Relaxed surfaces of AsS (C2/c)

Miller indices refer to the conventional cell with roughly a = 10.2 Å, b = 9.6 Å, c = 9.2 Å, beta = 102.6°. A slab's termination, or an adsorbate's site, needn't be the most stable one. Unless it was free, the lattice is the bulk crystal's, which may come from another functional.

A (201) slab (24 As and 24 S atoms), relaxed in r2SCAN with the first 20 atoms held:
48
Lattice="9.5943 0 0 4.7972 11.3545 0 0 0 27.4" pbc="T T F"
S 6.682 6.442 11.49
As 11.578 10.962 11.471
S 7.709 3.148 11.892
As 7.611 9.983 11.912
As 8.631 1.188 12.425
S 4.344 8.433 12.696
S 9.02 8.433 12.696
As 3.834 4.324 12.966
S 2.912 2.363 13.499
As 7.611 6.883 13.479
As 11.578 5.904 13.921
S 6.682 10.424 13.901
As 5.761 8.463 14.434
S 5.25 4.354 14.704
S 10.169 4.354 14.704
As 5.761 0.245 14.975
As 1.983 2.804 15.488
S 11.479 9.639 15.508
As 7.611 1.825 15.929
S 2.912 6.345 15.91
As 10.548 5.087 6.964
S 2.035 3.214 7.496
As 12.276 6.825 7.87
S 4.215 5.4 8.633
S 9.158 5.047 8.709
As 8.611 1.157 8.947
As 2.94 3.762 9.467
S 12.502 10.542 9.472
As 6.761 2.713 9.917
S 11.335 7.228 9.851
As 10.583 5.208 10.43
S 5.364 1.155 10.699
S 10.038 1.184 10.674
As 5.759 8.402 10.955
As 3.835 4.385 16.445
S 4.353 0.249 16.726
S 9.027 0.278 16.701
As 8.605 7.58 16.97
S 7.853 5.559 17.549
As 12.428 10.074 17.483
S 6.687 2.245 17.928
As 6.654 9.025 17.933
As 5.781 0.276 18.453
S 10.03 7.74 18.691
S 5.379 7.387 18.767
As 6.913 5.963 19.53
S 7.559 9.573 19.904
As 8.64 7.7 20.436

A (20-1) slab (24 As and 24 S atoms), relaxed in r2SCAN with the first 28 atoms held:
48
Lattice="9.5943 0 0 -4.7972 9.4434 0 0 0 30.6116" pbc="T T F"
S 6.682 1.946 11.595
S 0.574 5.778 11.683
S 5.25 5.778 11.683
S 1.885 0.167 11.771
As 3.834 4.315 12.621
As 1.983 7.259 12.59
As 0.963 1.65 13.159
As -1.983 8.149 13.191
S 2.912 5.798 14.01
S 4.223 0.187 14.098
S 9.142 0.187 14.098
S -1.885 4.019 14.186
As 2.814 1.668 15.005
As -3.834 8.167 15.037
As 6.78 2.558 15.606
As -0.963 5.502 15.575
S 1.885 0.207 16.425
S 0.453 4.039 16.514
S 5.371 4.039 16.514
S 1.885 7.871 16.602
As 6.78 5.52 17.421
As -0.963 2.576 17.452
As 2.814 6.41 18.022
As 0.963 9.354 17.99
S -1.885 4.059 18.841
S -0.453 7.891 18.929
S 4.223 7.891 18.929
S 2.912 2.28 19.017
S 6.655 2.021 6.94
As 7.463 0.461 8.314
As 5.881 3.545 8.37
S -0.597 1.781 9.255
S 4.35 2.189 9.282
S 2.895 5.762 9.356
As 5.63 0.589 10.172
As 7.726 3.35 10.202
As 3.826 7.237 10.742
As 1.983 4.294 10.782
As 2.814 9.375 19.83
As 0.971 6.432 19.869
As 1.868 0.876 20.409
As 3.965 3.637 20.439
S 5.244 2.037 21.329
S 1.902 7.907 21.256
S 0.597 2.445 21.357
As 3.714 0.68 22.241
As 2.131 3.765 22.298
S 2.939 2.204 23.671

A (10-1) slab (24 As and 24 S atoms), relaxed in r2SCAN with the first 20 atoms held:
48
Lattice="9.5943 0 0 0 12.1814 0 0 0 25.6589" pbc="T T F"
S 2.912 4.772 10.685
S 1.885 10.863 10.685
S 6.682 0.385 11.229
S 7.709 6.475 11.229
As 1.983 2.867 11.409
As 2.814 8.958 11.409
As 3.834 5.583 12.548
As 0.963 11.673 12.548
S 0.574 3.868 12.829
S 5.25 3.868 12.829
S 4.223 9.958 12.829
S 9.142 9.958 12.829
As 3.834 2.152 13.111
As 0.963 8.243 13.111
As 1.983 4.868 14.25
As 2.814 10.958 14.25
S 7.709 1.26 14.43
S 6.682 7.35 14.43
S 2.912 2.963 14.974
S 1.885 9.054 14.974
S 6.706 2.403 7.034
S 7.685 8.493 7.034
As 7.525 0.416 7.64
As 6.866 6.506 7.64
As 5.89 3.172 8.962
As 8.501 9.263 8.962
S 9.028 1.24 9.07
S 5.364 7.331 9.07
S 4.368 1.545 9.192
S 0.429 7.636 9.192
As 8.722 5.826 9.351
As 5.669 11.917 9.351
As 7.723 2.253 10.57
As 6.669 8.344 10.57
As 7.723 5.482 15.089
As 6.669 11.573 15.089
As 8.722 1.909 16.308
As 5.669 8 16.308
S 0.429 0.099 16.467
S 4.368 6.19 16.467
S 5.364 0.404 16.589
S 9.028 6.495 16.589
As 5.89 4.563 16.697
As 8.501 10.654 16.697
As 6.866 1.229 18.019
As 7.525 7.319 18.019
S 6.706 5.332 18.625
S 7.685 11.423 18.625

A (021) slab (24 As and 24 S atoms), relaxed in r2SCAN with the first 20 atoms held:
48
Lattice="10.2686 0 0 3.1989 10.0974 0 0 0 27.6434" pbc="T T F"
S 8.817 5.591 11.161
As 9.169 3.425 11.593
As 4.299 2.115 11.829
S 7.849 10.046 12.261
S 12.984 9.988 12.368
S 11 3.77 12.835
As 11.605 8.384 13.111
As 8.465 6.418 13.209
As 7.438 3.111 13.526
S 6.634 5.19 13.602
S 4.898 8.167 14.042
As 0.895 0.149 14.117
As 3.067 6.939 14.434
As 10.196 4.974 14.532
S 10.801 9.588 14.809
S 8.817 3.37 15.275
S 3.683 3.312 15.382
As 4.035 1.146 15.814
As 12.632 9.933 16.051
S 2.715 7.767 16.482
S 3.581 7.878 6.931
As 3.914 5.708 7.322
S 4.749 2.224 8.176
S 5.821 6 8.453
As 3.402 0.577 8.859
As 3.364 8.691 8.996
As 2.289 5.401 9.344
S 11.807 7.494 9.487
S 6.921 0.441 9.901
As 6.06 2.499 9.969
As 5.139 7.198 10.205
As 8.319 9.256 10.223
S 2.504 1.733 10.54
S 3.771 5.616 11.012
S 7.761 7.741 16.631
S 5.829 1.527 17.103
As 3.213 4.102 17.421
As 6.393 6.159 17.438
As 2.273 0.761 17.674
S 1.413 2.819 17.742
S 9.994 5.863 18.156
As 9.243 7.957 18.299
As 8.168 4.667 18.647
As 4.931 2.683 18.784
S 5.711 7.357 19.19
S 3.584 1.036 19.467
As 7.618 7.65 20.322
S 7.952 5.48 20.713
